Relaxed structures from a DFT study of a regular Al-O bond near the interface of amorphous Al2O3 on bixbyite In2O3(001)

They can include metastable forms and reference structures, such as a clean host or a free molecule. Learned potentials proposed many of the starting structures, and made any amorphous part.

A reaction's end (Al44H2In48O138), relaxed in HSE06:
232
Lattice="10.1571 0 0 0 10.1571 0 0 0 26.5713" pbc="T T T"
O 6.423 3.981 0.18
O 1.933 4.488 0.244
O 3.863 9.494 0.351
In 2.679 7.779 0.939
In 7.859 2.684 1.116
In 0.075 4.949 1.071
In 7.602 7.757 1.135
In 0.207 9.837 1.064
In 5.284 0.574 1.24
In 2.702 2.788 1.229
In 5.349 5.434 1.268
O 9.307 1.236 2.101
O 1.189 6.425 2.133
O 6.306 9.091 2.13
O 4.18 4.045 2.238
O 4 6.794 2.327
O 1.708 9.165 2.408
O 3.656 1.341 2.547
O 8.734 4.127 2.479
O 6.793 6.343 2.525
O 9.069 8.66 2.469
O 6.49 1.725 2.63
O 1.366 3.626 2.678
In 7.819 0.119 3.319
In 2.644 5.24 3.307
In 0.477 7.754 3.638
In 9.974 2.666 3.675
In 5.518 7.76 3.662
In 4.907 2.677 3.756
In 2.661 0.149 3.984
In 7.789 5.218 4.055
O 1.345 1.692 4.83
O 6.438 3.673 4.824
O 9.107 6.8 4.8
O 4.004 8.72 4.756
O 8.742 1.265 4.866
O 3.653 4.131 4.909
O 1.726 6.352 4.872
O 6.788 9.184 4.852
O 6.318 6.431 5.231
O 1.252 9.102 5.202
O 4.098 1.326 5.274
O 9.201 4.026 5.255
In 0.153 0.487 6.216
In 2.684 2.695 6.217
In 7.776 2.687 6.224
In 5.217 4.89 6.232
In 0.157 5.577 6.211
In 2.67 7.769 6.207
In 7.754 7.772 6.2
In 5.229 9.958 6.201
O 6.342 1.349 7.182
O 1.268 4.04 7.197
O 4.094 6.429 7.192
O 9.181 9.112 7.174
O 8.73 6.355 7.548
O 3.648 9.191 7.542
O 1.72 1.272 7.576
O 9.118 1.715 7.637
O 6.794 4.113 7.552
O 1.333 6.804 7.636
O 6.41 8.742 7.618
O 4.024 3.652 7.67
In 7.755 0.155 8.397
In 2.679 5.231 8.42
In 4.866 7.781 8.741
In 9.944 7.771 8.749
In 0.505 2.693 8.753
In 5.569 2.688 8.765
In 2.693 0.158 9.095
In 7.766 5.242 9.078
O 9.117 3.664 9.849
O 6.41 6.816 9.843
O 6.791 1.266 9.943
O 4.029 1.712 9.933
O 3.633 6.374 9.949
O 1.333 8.745 9.865
O 8.719 9.196 9.932
O 1.713 4.118 9.971
O 1.278 1.352 10.338
O 6.367 4.058 10.284
O 9.184 6.427 10.329
O 4.099 9.135 10.32
In 5.198 0.511 11.336
In 2.693 2.676 11.339
In 7.775 2.719 11.253
In 0.135 4.865 11.288
In 5.235 5.583 11.263
In 2.676 7.798 11.28
In 7.721 7.778 11.283
In 0.142 9.985 11.266
O 4.143 4.018 12.163
O 9.209 1.39 12.302
O 1.228 6.412 12.34
O 6.301 9.131 12.3
O 6.431 1.796 12.635
O 8.733 4.112 12.618
O 6.771 6.367 12.61
O 9.106 8.779 12.625
O 1.691 9.178 12.626
O 1.335 3.63 12.72
O 4.004 6.84 12.669
O 3.655 1.29 12.849
In 7.756 0.182 13.331
In 2.719 5.225 13.376
In 0.406 7.734 13.783
In 4.953 2.688 13.908
In 9.97 2.73 13.914
In 5.466 7.651 13.935
In 7.842 5.259 14.143
In 2.566 0.056 14.246
O 3.751 4.153 14.794
O 8.883 6.98 14.803
O 7.062 8.914 14.902
O 1.044 1.406 15.041
O 4.179 9.01 15.015
O 8.687 1.095 15.134
O 6.687 3.425 15.11
O 6.116 6.052 15.243
O 2.185 6.286 15.229
O 5.846 1.003 15.271
O 9.323 4.18 15.309
H 6.569 9.67 15.294
O 1.14 8.907 15.386
Al 7.249 1.808 15.974
Al 8.093 7.982 16.023
Al 0.008 0.149 16.066
Al 4.623 0.115 16.194
O 3.3 1.224 16.164
Al 6.096 4.638 16.303
Al 3.059 4.908 16.275
O 1.562 3.882 16.391
Al 1.884 2.123 16.694
Al 0.019 4.774 16.717
Al 1.696 7.266 16.67
O 9.254 8.972 16.892
O 4.609 4.136 17.107
H 7.558 0.384 17.177
O 0.111 6.503 17.162
O 7.517 5.007 17.401
O 7.021 7.674 17.372
O 0.642 1.071 17.5
O 6.974 2.475 17.582
O 2.814 6.092 17.635
O 5.287 9.883 17.73
O 1.512 8.489 18.006
O 9.762 3.943 18.313
O 2.467 2.794 18.427
Al 7.566 6.413 18.446
Al 9.927 8.129 18.384
Al 6.621 0.816 18.544
Al 7.975 3.601 18.461
Al 4.197 3.233 18.562
Al 5.793 8.337 18.648
O 4.108 7.912 19.038
Al 0.784 0.718 19.25
Al 1.111 3.594 19.329
O 5.038 1.892 19.425
Al 3.291 6.195 19.403
Al 2.603 8.709 19.38
O 6.231 6.681 19.485
O 8.924 6.977 19.455
O 6.821 9.463 19.582
O 9.772 9.547 19.588
O 2.48 0.273 19.745
O 4.29 4.6 19.656
O 6.959 4.037 19.785
O 7.774 1.521 19.95
O 0.336 2.199 20.145
O 1.886 4.894 20.227
O 2.046 7.33 20.308
Al 5.934 5.366 20.643
Al 8.244 9.858 20.617
Al 3.966 1.043 20.755
Al 6.464 2.58 20.851
O 4.253 6.255 21.255
Al 8.562 6.801 21.266
Al 3.691 4.258 21.425
Al 9.231 2.279 21.494
O 3.102 2.489 21.51
O 5.556 1.225 21.726
Al 1.657 6.172 21.651
O 5.439 3.962 21.798
O 7.292 5.729 21.796
O 7.903 8.399 21.782
O 3.738 9.499 21.77
O 9.167 0.555 21.98
O 10.046 6.12 21.999
O 7.731 2.943 22.077
Al 3.983 7.727 22.212
O 0.123 3.392 22.457
O 2.46 4.679 22.675
Al 1.798 2.86 22.781
O 1.485 0.982 22.934
O 2.396 7.359 22.872
Al 6.935 4.23 23.08
Al 2.937 0.021 23.189
Al 6.947 8.306 23.323
Al 10.147 0.1 23.377
Al 9.962 4.947 23.387
Al 5.741 1.203 23.465
O 5.23 7.733 23.491
O 0.115 8.601 23.954
O 6.901 10.028 23.977
O 4.116 0.937 24.114
O 6.172 2.733 24.177
O 8.439 4.679 24.163
O 6.128 5.373 24.2
O 7.956 7.404 24.429
Al 1.764 7.725 24.542
O 1.612 3.165 24.567
O 0.854 5.885 24.554
O 2.509 9.37 24.646
O 9.481 1.064 24.77
Al 4.833 6.357 24.896
Al 2.304 4.862 25.132
Al 7.51 5.83 25.231
O 4.085 4.591 25.276
Al 7.924 0.353 25.371
Al 9.459 7.794 25.387
O 3.143 6.832 25.465
Al 0.455 2.26 25.566
Al 5.255 3.285 25.567
Al 3.231 0.487 25.739
O 6.029 6.725 26.298
O 0.886 8.093 26.324
O 8.619 9.156 26.314
O 4.21 2.015 26.429
O 1.584 1.185 26.522
O 6.95 1.153 26.534
O 8.795 6.355 26.534
O 9.572 3.218 26.566
